Relaxed structures from a DFT study of the aqueous cleavage of the Si-N bond of Si(NH2)F2-NHSiH3 (a cluster model of silicon nitride) by HF; 3 further explicit waters

They can include metastable forms and fragments. Learned potentials proposed many of the starting structures.

The reactants' complex (3 F, 13 H, 2 N, 3 O and 2 Si atoms, singlet), relaxed in B3LYP-D4 in a continuum of water:
23
pbc="F F F"
N -0.626 -1.58 -1.632
Si 0.85 -0.807 -1.301
F 0.697 0.667 -1.933
F 2.12 -1.388 -2.105
N 1.234 -0.824 0.336
Si 2.764 -0.881 1.168
F -1.226 -0.17 2.057
O -2.184 2.314 -0.607
O -0.168 2.293 1.284
O -2.511 -0.269 0.061
H -1.027 -1.467 -2.565
H -0.725 -2.553 -1.334
H 0.425 -0.714 0.961
H 3.842 -0.734 0.164
H 2.837 0.222 2.157
H 2.938 -2.165 1.892
H -0.451 1.438 1.67
H -2.483 0.674 -0.267
H -1.409 2.417 -0.001
H -1.827 2.43 -1.5
H 0.698 2.104 0.89
H -1.933 -0.771 -0.573
H -1.836 -0.237 1.178

The products' complex (3 F, 13 H, 2 N, 3 O and 2 Si atoms, singlet), relaxed in B3LYP-D4 in a continuum of water:
23
pbc="F F F"
N 0.188 2.307 1.768
Si -0.023 2.241 -0.169
F -0.276 2.262 -1.823
F -1.611 1.981 0.115
N -0.074 -1.636 0.912
Si -1.807 -1.554 0.777
F 0.452 3.803 -0.176
O 1.096 -2.816 -1.343
O 1.051 1.007 -0.175
O 1.677 -0.363 -2.392
H 1.158 2.493 2.042
H -0.075 1.421 2.214
H 1.453 -1.285 -2.104
H -2.337 -2.929 0.946
H -2.469 -0.675 1.779
H -2.132 -1.047 -0.577
H -0.386 3.036 2.205
H 0.419 -3.318 -1.822
H 0.641 -2.483 -0.519
H 0.289 -2.083 1.757
H 1.255 0.567 -1.046
H 1.088 -0.179 -3.139
H 0.422 -0.749 0.768

An intermediate (3 F, 13 H, 2 N, 3 O and 2 Si atoms, singlet), relaxed in B3LYP-D4 in a continuum of water:
23
pbc="F F F"
N 0.638 -2.529 -1.367
Si 0.704 -0.898 -0.321
F 2.088 -1.542 0.432
F -0.285 -1.618 0.842
N 0.894 0.672 0.808
Si 1.522 2.189 0.069
F 1.704 -0.185 -1.508
O -3.052 0.326 0.025
O -0.709 -0.259 -1.098
O -1.627 1.476 2.056
H 1.427 -2.6 -2.017
H 0.666 -3.364 -0.775
H -0.025 0.881 1.252
H 2.954 2.012 -0.235
H 1.35 3.259 1.078
H 0.718 2.496 -1.129
H -0.217 -2.589 -1.928
H -3.504 -0.503 0.242
H -2.242 1.049 1.409
H -0.524 0.257 -1.894
H -2.204 0.054 -0.423
H -1.775 1.008 2.891
H 1.501 0.408 1.594

An intermediate (3 F, 13 H, 2 N, 3 O and 2 Si atoms, singlet), relaxed in B3LYP-D4 in a continuum of water:
23
pbc="F F F"
N 1.848 0.29 1.45
Si 0.689 1.45 0.381
F -0.241 2.523 -0.556
F 1.392 2.708 1.17
N -0.717 0.694 1.012
Si -2.361 1.04 0.586
F 1.436 -2.586 0.767
O 1.07 -1.778 -1.464
O 1.536 0.892 -0.958
O -1.586 -1.858 -2.046
H 2.837 0.493 1.273
H 1.703 0.427 2.456
H -0.605 -0.068 1.679
H -2.776 2.424 0.929
H -2.633 0.834 -0.861
H -3.211 0.093 1.353
H 1.718 -0.717 1.267
H 1.262 -2.277 -0.203
H 0.101 -1.808 -1.68
H 1.294 1.335 -1.786
H -2.077 -2.331 -1.355
H 1.285 -0.818 -1.374
H -1.964 -0.963 -2.04

An intermediate (3 F, 13 H, 2 N, 3 O and 2 Si atoms, singlet), relaxed in B3LYP-D4 in a continuum of water:
23
pbc="F F F"
N -0.771 -0.079 -1.577
Si -0.457 -1 -0.018
F -1.99 -1.701 -0.12
F 0.261 -2.434 -0.308
N -0.798 -0.305 1.498
Si -2.309 -0.344 2.359
F -0.773 2.452 -1.118
O 1.372 2.258 0.173
O 1.239 -0.279 0.015
O 2.937 -1.13 -1.78
H -0.032 -0.222 -2.276
H -1.656 -0.347 -2.019
H 0.5 2.448 -0.315
H -2.708 -1.715 2.76
H -3.42 0.248 1.573
H -2.112 0.467 3.587
H -0.806 0.996 -1.402
H 1.25 2.581 1.079
H 3.54 -1.809 -1.437
H 3.518 -0.422 -2.101
H 1.345 0.744 0.124
H 1.914 -0.605 -0.662
H -0.047 0.199 1.966

An intermediate (3 F, 13 H, 2 N, 3 O and 2 Si atoms, singlet), relaxed in B3LYP-D4 in a continuum of water:
23
pbc="F F F"
N -0.035 -0.542 -3.102
Si 0.186 -0.13 -1.234
F 1.474 -1.133 -1.231
F 0.472 1.417 -1.686
N 0.607 0.372 0.563
Si 2.122 1.304 0.887
F -2.336 -0.942 1.335
O -1.726 1.539 1.837
O -1.302 -0.684 -0.934
O -0.076 -1.911 2.231
H -0.831 -0.042 -3.514
H -0.212 -1.541 -3.253
H 0.587 -0.493 1.146
H 3.151 0.876 -0.079
H 1.788 2.733 0.727
H 2.535 1.003 2.273
H 0.787 -0.3 -3.667
H -2.276 2.12 1.292
H -1.714 -0.774 -0.008
H -0.191 0.929 0.944
H -2.092 0.623 1.698
H -0.993 -1.646 1.948
H 0.075 -2.778 1.827

An intermediate (3 F, 13 H, 2 N, 3 O and 2 Si atoms, singlet), relaxed in B3LYP-D4 in a continuum of water:
23
pbc="F F F"
N -0.971 -2.207 -0.766
Si -1.207 -0.296 -0.916
F -1.862 -0.369 0.585
F -2.319 -0.554 -2.084
N 0.446 -0.064 -1.274
Si 1.27 1.423 -1.641
F -1.502 1.383 -0.95
O 0.881 -2.212 1.459
O 1.059 0.424 2.296
O -0.879 2.323 1.659
H -0.322 -2.407 0.021
H -1.853 -2.688 -0.563
H 1.048 -0.886 -1.303
H 2.673 1.056 -1.958
H 1.281 2.374 -0.503
H 0.685 2.119 -2.814
H -0.477 3.203 1.615
H -1.176 2.139 0.747
H 1.89 0.779 1.945
H 0.908 -1.271 1.762
H 0.376 1.092 2.047
H -0.586 -2.643 -1.61
H 0.638 -2.72 2.247

An intermediate (3 F, 13 H, 2 N, 3 O and 2 Si atoms, singlet), relaxed in B3LYP-D4 in a continuum of water:
23
pbc="F F F"
N 0.512 -1.002 -2.513
Si -0.526 -0.331 -1.018
F -1.83 -1.241 -1.619
F -1.028 0.985 -1.965
N 0.763 0.647 -0.305
Si 1.064 2.315 -0.548
F -0.046 -1.705 -0.1
O -0.776 0.522 2.726
O -1.751 0.186 0.345
O 0.876 -1.626 2.469
H 1.452 -0.597 -2.529
H 0.624 -2.02 -2.483
H 1.362 0.187 0.377
H -0.079 3.2 -0.185
H 2.214 2.704 0.315
H 1.429 2.663 -1.951
H 0.074 -0.779 -3.413
H 0.585 -1.773 1.544
H -1.387 0.335 1.284
H -2.546 -0.367 0.415
H -0.171 -0.262 2.789
H -1.441 0.394 3.42
H 0.628 -2.433 2.945
